Relaxed surfaces of MgV2B6 (R-3m)

Miller indices refer to the conventional cell with roughly a = 5.2 Å, c = 9.4 Å. A slab's termination, or an adsorbate's site, needn't be the most stable one. Unless it was free, the lattice is the bulk crystal's, which may come from another functional.

A (11-23) slab (36 B, 6 Mg and 12 V atoms), relaxed in r2SCAN:
54
Lattice="4.3419 0 0 -1.2507 8.4246 0 0 0 25.2356" pbc="T T F"
Mg 3.072 3.64 7.237
B -0.118 1.591 7.382
B 0.828 4.518 7.392
B 1.86 7.269 7.357
B 4.26 0.005 7.769
V 2.062 0.789 7.751
B 0.888 2.851 7.83
B 1.947 5.656 7.836
V -0.16 6.447 7.76
B 1.953 2.481 9.215
B 3.011 5.253 9.245
B -0.314 8.091 9.272
V -0.19 1.663 9.623
Mg 1.865 7.28 9.639
V 0.804 4.494 9.661
B 1.948 0.894 9.935
B 2.992 3.689 9.908
B -0.32 6.474 9.963
B 2.985 0.5 11.299
B -0.336 3.323 11.276
B 0.699 6.105 11.293
Mg 1.841 2.522 11.593
V 2.895 5.316 11.596
V -0.453 8.124 11.632
B 4.01 1.708 11.948
B 0.696 4.524 11.94
B 1.738 7.339 11.968
B 0.692 1.328 13.267
B 1.735 4.143 13.296
B 2.763 6.959 13.288
V 2.883 0.543 13.604
V -0.465 3.351 13.64
Mg 0.589 6.145 13.642
B 1.731 2.562 13.943
B -0.555 8.167 13.937
B 2.766 5.344 13.96
B 2.751 2.194 15.273
B -0.561 4.978 15.328
B 0.483 7.773 15.3
Mg 0.565 1.387 15.597
V 1.626 4.173 15.574
V 2.621 7.004 15.613
B 2.744 0.576 15.964
B 3.761 3.414 15.991
B 0.477 6.186 16.02
B 0.484 3.011 17.4
B 1.543 5.816 17.405
B 3.763 0.238 17.466
V 2.59 2.22 17.476
V 0.369 7.879 17.485
B 1.602 4.15 17.844
B 0.57 1.398 17.879
B 2.548 7.077 17.853
Mg -0.641 5.027 17.999

A (01-12) slab (48 B, 8 Mg and 16 V atoms), relaxed in r2SCAN:
72
Lattice="4.3419 0 0 0 10.3621 0 0 0 27.5689" pbc="T T F"
Mg 4.291 0 7.041
B 2.083 0.801 7.419
B 2.083 9.561 7.419
B 3.183 1.795 8.233
B 3.183 8.568 8.233
B 3.145 3.466 8.416
B 3.145 6.896 8.416
V 1.071 2.557 8.502
V 1.071 7.806 8.502
B 4.287 4.335 9.314
B 4.287 6.027 9.314
B 4.242 0.852 9.398
B 4.242 9.51 9.398
V 2.026 0 9.533
V 2.098 5.181 9.481
B 0.919 1.707 10.535
Mg 3.107 2.577 10.536
B 0.932 3.468 10.511
B 0.932 6.894 10.511
Mg 3.107 7.785 10.536
B 0.919 8.656 10.535
V 4.127 0 11.614
B 1.937 0.857 11.627
B 1.957 4.326 11.59
V 4.146 5.181 11.581
B 1.957 6.036 11.59
B 1.937 9.505 11.627
B 2.983 1.735 12.718
V 0.797 2.589 12.711
B 2.99 3.447 12.704
B 2.99 6.915 12.704
V 0.797 7.773 12.711
B 2.983 8.627 12.718
Mg 1.838 0 13.801
B 4.008 0.872 13.792
B 4.014 4.309 13.777
Mg 1.843 5.181 13.768
B 4.014 6.053 13.777
B 4.008 9.49 13.792
B 0.691 1.734 14.865
V 2.884 2.592 14.858
B 0.698 3.446 14.85
B 0.698 6.916 14.85
V 2.884 7.77 14.858
B 0.691 8.628 14.865
B 1.744 4.324 15.942
B 1.744 6.038 15.942
V 3.877 0 15.988
B 1.724 0.855 15.979
V 3.895 5.181 15.955
B 1.724 9.507 15.979
Mg 0.574 2.604 17.033
B 2.762 3.475 17.034
B 2.762 6.888 17.034
Mg 0.574 7.758 17.033
B 2.749 1.713 17.058
B 2.749 8.649 17.058
V 1.655 5.181 18.035
V 1.583 0 18.088
B 3.781 4.329 18.171
B 3.781 6.033 18.171
B 3.736 0.846 18.255
B 3.736 9.516 18.255
V 2.61 2.625 19.067
V 2.61 7.738 19.067
B 0.536 1.715 19.153
B 0.536 8.647 19.153
B 0.498 3.386 19.335
B 0.498 6.976 19.335
B 1.598 4.38 20.15
B 1.598 5.982 20.15
Mg 3.732 5.181 20.528

A (10-11) slab (36 B, 6 Mg and 12 V atoms), relaxed in r2SCAN:
54
Lattice="5.1811 0 0 0 6.9688 0 0 0 26.7177" pbc="T T F"
Mg 0 0.041 7.196
B 1.777 1.456 8.026
B 3.404 1.456 8.026
B 0.815 4.933 8.002
B 4.366 4.933 8.002
V 0 2.877 8.71
V 2.591 6.351 8.705
B 1.731 4.235 9.196
B 3.45 4.235 9.196
B 0.868 0.777 9.285
B 4.313 0.777 9.285
V 2.591 2.17 9.996
V 0 5.676 10.044
B 1.735 0.128 10.647
B 3.446 0.128 10.647
B 0.858 3.622 10.619
B 4.323 3.622 10.619
Mg 0 1.555 11.324
Mg 2.591 5.029 11.293
B 1.732 2.977 12.006
B 3.449 2.977 12.006
B 0.86 6.457 12.024
B 4.321 6.457 12.024
V 2.591 0.934 12.704
V 0 4.414 12.701
B 0.874 2.341 13.355
B 4.307 2.341 13.355
B 1.716 5.819 13.362
B 3.465 5.819 13.362
V 0 0.257 14.014
V 2.591 3.745 14.016
B 1.731 1.702 14.694
B 3.45 1.702 14.694
B 0.859 5.183 14.712
B 4.322 5.183 14.712
Mg 0 3.13 15.425
Mg 2.591 6.605 15.394
B 0.855 1.063 16.071
B 4.326 1.063 16.071
B 1.732 4.538 16.099
B 3.449 4.538 16.099
V 2.591 2.484 16.674
V 0 5.99 16.722
B 1.722 0.414 17.433
B 3.459 0.414 17.433
B 0.86 3.925 17.522
B 4.322 3.925 17.522
V 0 1.809 18.013
V 2.591 5.283 18.008
B 1.775 3.227 18.716
B 3.406 3.227 18.716
B 0.813 6.704 18.692
B 4.368 6.704 18.692
Mg 2.591 1.15 19.522
